Relaxed structures: Pmmn Ag3Sn(001) on Pbam PbZrO3(011)

3 cells of Ag3Sn(001) on 1 of PbZrO3(011), with [010] along [100]; the film is strained by +0.5% and −2.3% in the plane and +1.4% along its normal. The learned potential PET-MAD placed the film on the substrate, for up to three pairs of terminations. DFT then relaxed up to 6 Å on each side of the interface, with the rest of the substrate held and the rest of the film rigid, and the same atoms of each slab alone.

The interface (54 Ag, 72 O, 24 Pb, 18 Sn and 24 Zr atoms), relaxed in r2SCAN+rVV10:
192
Lattice="5.8805 0 0 0 14.369 0 0 0 50.4" pbc="T T F"
O 1.962 10.779 7.178
O 0.887 3.331 7.489
Pb 0.787 1.227 7.922
Pb 1.995 8.685 7.917
O 4.571 1.221 8.595
Zr 1.446 4.715 8.742
Zr 1.52 11.809 8.743
O 3.116 5.752 8.794
O 4.006 8.548 8.83
O 5.697 12.729 9.171
O 0.09 5.978 9.327
O 2.853 13.033 9.491
O 1.382 10.15 9.875
Zr 4.314 6.905 10.018
Zr 4.43 14.151 10.038
Pb 4.3 3.116 10.103
O 1.877 3.508 10.283
Pb 4.558 10.308 10.288
O 0.413 0.813 10.686
O 3.366 1.279 11.124
O 2.672 7.774 11.223
O 5.533 8.262 11.244
O 4.085 5.456 11.644
Zr 1.476 2.117 11.804
Zr 1.469 9.303 11.839
Pb 1.137 13.052 11.906
Pb 1.73 5.789 11.952
O 4.64 13.194 11.998
O 0.057 10.751 12.436
O 3.015 10.55 12.458
O 5.811 3.183 12.677
O 2.872 3.146 13.08
O 1.622 0.632 13.282
Pb 4.129 0.967 13.515
Zr 4.46 4.531 13.499
Pb 4.649 8.094 13.475
Zr 4.36 11.719 13.494
O 1.176 8.431 13.708
O 2.759 5.789 14.049
O 5.699 6.011 14.203
O 0.182 12.675 14.48
O 3.122 12.897 14.634
O 4.705 10.255 14.975
Pb 1.752 3.35 15.168
Zr 1.52 6.967 15.189
Pb 1.231 10.592 15.208
Zr 1.42 14.155 15.184
O 4.259 3.685 15.401
O 2.94 1.213 15.703
O 0 1.095 15.873
O 2.94 8.07 16.175
O 0 7.952 16.345
O 1.319 5.481 16.648
Pb 4.172 12.943 16.84
Zr 4.46 2.199 16.859
Pb 4.692 5.816 16.88
Zr 4.36 9.38 16.864
O 1.764 13.28 17.074
O 0.182 10.638 17.414
O 3.122 10.86 17.569
O 2.759 3.154 17.845
O 5.699 3.377 18
O 4.116 0.735 18.34
Zr 1.52 4.634 18.55
Pb 1.189 8.198 18.534
Pb 1.709 1.071 18.574
Zr 1.42 11.816 18.554
O 4.562 8.533 18.766
O 0 6.062 19.069
O 2.94 5.944 19.239
O 0 12.919 19.54
O 2.94 12.801 19.71
O 1.622 10.33 20.013
Pb 4.649 3.423 20.206
Zr 4.36 7.048 20.225
Pb 4.129 10.665 20.245
Zr 4.46 14.229 20.229
O 1.176 3.759 20.439
O 2.759 1.118 20.78
O 5.699 1.34 20.934
O 0.182 8.003 21.21
O 3.122 8.225 21.365
O 4.705 5.584 21.705
Zr 1.52 2.295 21.92
Pb 1.231 5.92 21.939
Zr 1.42 9.483 21.915
Pb 1.752 13.047 21.899
O 4.288 13.379 22.138
O 2.979 10.9 22.376
O 0.051 10.795 22.761
O 2.994 3.345 22.904
O 0.011 3.281 23.036
O 1.279 0.813 23.379
Pb 4.158 8.206 23.522
Pb 4.725 1.154 23.575
Zr 4.413 4.688 23.573
Zr 4.404 11.928 23.611
O 1.757 8.627 23.809
O 0.176 5.968 24.084
O 3.063 6.101 24.229
O 2.642 12.814 24.469
O 5.664 13.052 24.806
O 3.944 10.427 25.058
Pb 1.306 3.562 25.283
Zr 1.494 7.089 25.311
Pb 1.526 10.783 25.252
Zr 1.508 14.345 25.315
O 4.738 3.861 25.537
O 3.053 1.232 25.85
O 0.064 1.478 25.887
O 5.784 8.179 26.083
O 2.952 8.001 26.38
O 1.167 5.621 26.749
Zr 4.397 9.402 26.716
Zr 4.285 2.361 26.857
Pb 4.557 5.975 26.904
Pb 4.865 13.014 27.112
O 1.29 13.536 27.167
O 5.427 10.947 27.43
O 2.972 3.674 27.588
Sn 1.718 4.974 28.735
Sn 1.957 9.732 29.047
Sn 1.72 14.326 29.103
Ag 4.627 0.17 29.51
Ag 0.332 2.448 29.63
Ag 4.858 4.841 29.554
Ag 4.836 9.71 29.571
Ag 3.323 7.201 29.916
Ag 0.433 7.357 30.015
Ag 3.2 2.479 30.085
Ag 3.214 12.091 30.236
Ag 0.371 12.1 30.265
Ag 3.236 4.862 31.819
Ag 0.34 0.095 31.886
Ag 3.289 9.619 31.855
Ag 0.466 9.66 31.873
Ag 3.257 0.069 31.988
Ag 0.367 4.882 31.962
Ag 1.772 2.47 32.607
Sn 4.75 2.488 32.581
Ag 1.851 7.243 32.644
Sn 4.772 7.253 32.67
Sn 4.754 12.006 32.743
Ag 1.82 12.044 32.813
Sn 1.816 0.055 34.481
Ag 4.755 0.055 34.531
Sn 1.816 4.845 34.481
Ag 4.755 4.845 34.531
Sn 1.816 9.634 34.481
Ag 4.755 9.634 34.531
Ag 0.346 2.448 35.399
Ag 3.281 2.452 35.401
Ag 0.346 7.238 35.399
Ag 3.281 7.242 35.401
Ag 0.346 12.028 35.399
Ag 3.281 12.031 35.401
Ag 0.342 0.056 37.085
Ag 3.289 0.052 37.084
Ag 0.342 4.846 37.085
Ag 3.289 4.842 37.084
Ag 0.342 9.636 37.085
Ag 3.289 9.632 37.084
Ag 1.813 2.449 37.952
Sn 4.754 2.448 38.005
Ag 1.813 7.239 37.952
Sn 4.754 7.237 38.005
Ag 1.813 12.028 37.952
Sn 4.754 12.027 38.005
Sn 1.813 0.053 39.691
Sn 1.813 4.843 39.691
Sn 1.813 9.633 39.691
Ag 4.757 0.055 39.774
Ag 4.757 4.845 39.774
Ag 4.757 9.634 39.774
Ag 3.301 2.449 40.601
Ag 0.319 2.45 40.604
Ag 0.319 7.24 40.604
Ag 3.301 7.238 40.601
Ag 0.319 12.03 40.604
Ag 3.301 12.028 40.601
Ag 0.325 0.058 42.341
Ag 3.308 0.055 42.335
Ag 0.325 4.847 42.341
Ag 3.308 4.845 42.335
Ag 0.325 9.637 42.341
Ag 3.308 9.634 42.335
Ag 1.817 2.449 43.031
Ag 1.817 7.238 43.031
Ag 1.817 12.028 43.031
Sn 4.753 2.456 43.243
Sn 4.753 7.246 43.243
Sn 4.753 12.035 43.243

The strained slab of Pmmn Ag3Sn(001) alone (54 Ag and 18 Sn atoms), relaxed in r2SCAN+rVV10:
72
Lattice="5.8805 0 0 0 14.369 0 0 0 28" pbc="T T F"
Sn 1.829 0.056 6.993
Sn 1.829 4.846 6.993
Sn 1.828 9.635 6.993
Ag 4.769 0.055 7.221
Ag 4.769 4.845 7.221
Ag 4.769 9.634 7.221
Ag 0.386 2.45 7.907
Ag 3.273 2.45 7.907
Ag 0.385 7.239 7.907
Ag 3.272 7.24 7.906
Ag 0.385 12.029 7.907
Ag 3.272 12.029 7.906
Ag 0.38 0.053 9.636
Ag 3.279 0.053 9.636
Ag 0.379 4.843 9.637
Ag 3.279 4.843 9.635
Ag 0.379 9.632 9.637
Ag 3.278 9.633 9.635
Ag 1.83 2.447 10.479
Sn 4.77 2.447 10.502
Ag 1.829 7.237 10.478
Sn 4.769 7.236 10.502
Ag 1.829 12.027 10.479
Sn 4.77 12.026 10.502
Sn 1.832 0.051 12.239
Sn 1.832 4.841 12.239
Sn 1.832 9.631 12.239
Ag 4.771 0.051 12.289
Ag 4.771 4.841 12.289
Ag 4.771 9.631 12.289
Ag 0.362 2.444 13.157
Ag 3.297 2.448 13.159
Ag 0.362 7.234 13.157
Ag 3.297 7.238 13.159
Ag 0.362 12.024 13.157
Ag 3.297 12.028 13.159
Ag 3.305 0.048 14.842
Ag 0.358 0.052 14.843
Ag 0.358 4.842 14.843
Ag 3.305 4.838 14.842
Ag 0.358 9.632 14.843
Ag 3.305 9.628 14.842
Ag 1.83 2.445 15.71
Ag 1.83 7.235 15.71
Ag 1.83 12.025 15.71
Sn 4.77 2.444 15.762
Sn 4.77 7.234 15.762
Sn 4.77 12.023 15.762
Sn 1.83 0.05 17.448
Sn 1.83 4.839 17.448
Sn 1.83 9.629 17.448
Ag 4.774 0.051 17.532
Ag 4.774 4.841 17.532
Ag 4.774 9.631 17.532
Ag 0.335 2.446 18.362
Ag 3.318 2.445 18.358
Ag 0.335 7.236 18.362
Ag 3.318 7.234 18.358
Ag 0.335 12.026 18.362
Ag 3.318 12.024 18.358
Ag 0.341 0.054 20.099
Ag 3.324 0.051 20.093
Ag 0.341 4.844 20.099
Ag 3.324 4.841 20.093
Ag 0.341 9.633 20.099
Ag 3.324 9.631 20.093
Ag 1.834 2.445 20.789
Ag 1.834 7.234 20.789
Ag 1.834 12.024 20.789
Sn 4.769 2.452 21.001
Sn 4.769 7.242 21.001
Sn 4.769 12.032 21.001
